Relaxed surfaces of AgAlCd4B4F28 (P-1)

Miller indices refer to the conventional cell with roughly a = 9.6 Å, b = 5.0 Å, c = 10.8 Å, alpha = 92.1°, beta = 88.6°, gamma = 119.4°. A slab's termination, or an adsorbate's site, needn't be the most stable one. Unless it was free, the lattice is the bulk crystal's, which may come from another functional.

A (001) slab (1 Ag, 1 Al, 4 B, 4 Cd and 28 F atoms), relaxed in r2SCAN+rVV10:
38
Lattice="4.9932 0 0 0.3337 8.3486 0 0 0 25.619" pbc="T T F"
F 0.647 5.649 7.188
F 2.777 1.114 7.506
B 0.488 5.699 8.501
B 2.657 1.24 8.829
F 4.123 5.543 8.904
F 0.996 6.88 9.105
F 1.308 1.485 9.228
F 1.225 4.63 9.177
F 3.43 2.342 9.329
F 3.093 0.061 9.511
Cd 2.761 6.451 10.446
Cd 0.268 3.034 10.464
F 3.848 4.416 11.423
F 4.307 1.311 11.625
F 4.54 7.018 11.706
F 1.901 8.238 11.734
F 1.875 2.852 11.897
F 1.62 5.348 11.937
Ag 0 0 12.81
Al 2.663 4.174 12.81
F 3.707 3.001 13.682
F 3.452 5.497 13.722
F 3.426 0.111 13.885
F 0.787 1.33 13.913
F 1.02 7.038 13.994
F 1.478 3.932 14.196
Cd 2.566 1.897 15.174
Cd 5.059 5.315 15.155
F 2.234 8.288 16.108
F 1.897 6.007 16.291
F 4.102 3.719 16.442
F 4.019 6.864 16.391
F 4.331 1.469 16.514
F 1.204 2.805 16.715
B 2.67 7.109 16.79
B 4.839 2.649 17.118
F 2.55 7.234 18.113
F 4.68 2.699 18.431

A (001) slab (2 Ag, 2 Al, 8 B, 8 Cd and 56 F atoms), relaxed in r2SCAN+rVV10 with the first 44 atoms held:
76
Lattice="4.9932 0 0 0.3337 8.3486 0 0 0 36.4338" pbc="T T F"
F 1.818 2.899 11.877
F 1.701 5.408 11.912
Ag 0 0 12.81
Al 2.663 4.174 12.81
F 3.626 2.94 13.707
F 3.509 5.449 13.742
F 3.409 0.124 13.859
F 0.766 1.339 13.922
F 1.019 7.041 13.996
F 1.431 3.983 14.148
Cd 2.509 1.891 15.224
Cd 5.071 5.315 15.231
F 2.084 5.996 16.079
F 4.084 7.092 16.191
F 2.143 8.303 16.167
F 3.871 3.718 16.427
F 4.338 1.512 16.576
F 1.056 3.047 16.593
B 2.745 7.113 16.663
B 4.744 2.759 17.077
F 0.257 5.542 18.015
F 2.694 7.034 18.011
F 2.229 1.377 18.422
F 4.666 2.868 18.419
B 5.173 5.651 19.357
B 2.179 1.297 19.771
F 3.868 5.363 19.841
F 0.586 6.898 19.858
F 1.052 4.692 20.007
F 0.84 1.318 20.243
F 2.781 0.107 20.266
F 2.839 2.414 20.354
Cd 4.846 3.096 21.203
Cd 2.415 6.519 21.21
F 3.493 4.427 22.286
F 3.905 1.369 22.438
F 4.158 7.072 22.512
F 1.514 8.286 22.574
F 1.415 2.961 22.692
F 1.298 5.47 22.727
Ag 4.59 0.062 23.624
Al 2.26 4.236 23.624
F 3.223 3.002 24.521
F 3.106 5.511 24.556
F 0.649 5.636 7.172
F 2.753 1.113 7.468
B 0.506 5.673 8.488
B 2.645 1.233 8.791
F 4.141 5.507 8.903
F 1.246 4.605 9.148
F 1.007 6.857 9.093
F 1.296 1.445 9.207
F 3.4 2.346 9.29
F 3.116 0.062 9.467
Cd 0.247 3.011 10.415
Cd 2.797 6.475 10.414
F 3.88 4.369 11.447
F 4.305 1.304 11.617
F 4.554 7.012 11.706
F 1.903 8.25 11.739
F 3.021 0.16 24.695
F 0.369 1.399 24.728
F 0.619 7.107 24.817
F 1.043 4.041 24.987
Cd 2.127 1.935 26.019
Cd 4.677 5.399 26.019
F 1.474 0 26.966
F 1.524 6.064 27.144
F 3.628 6.965 27.227
F 3.917 1.554 27.341
F 3.678 3.805 27.285
F 0.782 2.903 27.53
B 2.279 7.177 27.642
B 4.418 2.737 27.946
F 2.17 7.297 28.966
F 4.275 2.774 29.261
